Relaxed crystal structures

Co2AlB2 (Cmmm), relaxed in r2SCAN:
{"group": "Cmmm", "cell": {"a": 2.952, "b": 11.223, "c": 2.669}, "sites": [["Co", "4i", 0, 0.1459, 0], ["Al", "2c", 0.5, 0, 0.5], ["B", "4j", 0, 0.2932, 0.5]]}
